Relaxed crystal structures

CaHgO2 (R-3m), relaxed in HSE06+D3:
{"group": "R-3m", "cell": {"a": 3.536, "c": 18.601}, "sites": [["Ca", "3a", 0, 0, 0], ["Hg", "3b", 0, 0, 0.5], ["O", "6c", 0, 0, 0.3953]]}

Hg4CdSe5 (I-4m2), relaxed in HSE06+D3:
{"group": "I-4m2", "cell": {"a": 4.3, "c": 30.363}, "sites": [["Hg", "4e", 0, 0, 0.1998], ["Hg", "4e", 0, 0, 0.4005], ["Cd", "2a", 0, 0, 0], ["Se", "2c", 0, 0.5, 0.25], ["Se", "4f", 0, 0.5, 0.0494], ["Se", "4f", 0, 0.5, 0.6497]]}

Rb2HgSnTe4 (I-42m), relaxed in HSE06+D3:
{"group": "I-42m", "cell": {"a": 8.593, "c": 7.288}, "sites": [["Rb", "4c", 0, 0.5, 0], ["Hg", "2a", 0, 0, 0], ["Sn", "2b", 0, 0, 0.5], ["Te", "8i", 0.1755, 0.1755, 0.261]]}

CsPrHgSe3 (Cmcm), relaxed in HSE06+D3:
{"group": "Cmcm", "cell": {"a": 4.307, "b": 15.524, "c": 11.206}, "sites": [["Cs", "4c", 0, 0.2573, 0.25], ["Pr", "4a", 0, 0, 0], ["Hg", "4c", 0, 0.5451, 0.25], ["Se", "4c", 0, 0.9363, 0.25], ["Se", "8f", 0, 0.3717, 0.549]]}

CsYHgSe3 (Cmcm), relaxed in HSE06+D3:
{"group": "Cmcm", "cell": {"a": 4.179, "b": 15.566, "c": 10.902}, "sites": [["Cs", "4c", 0, 0.2561, 0.25], ["Y", "4a", 0, 0, 0], ["Hg", "4c", 0, 0.5475, 0.25], ["Se", "4c", 0, 0.9381, 0.25], ["Se", "8f", 0, 0.376, 0.5401]]}
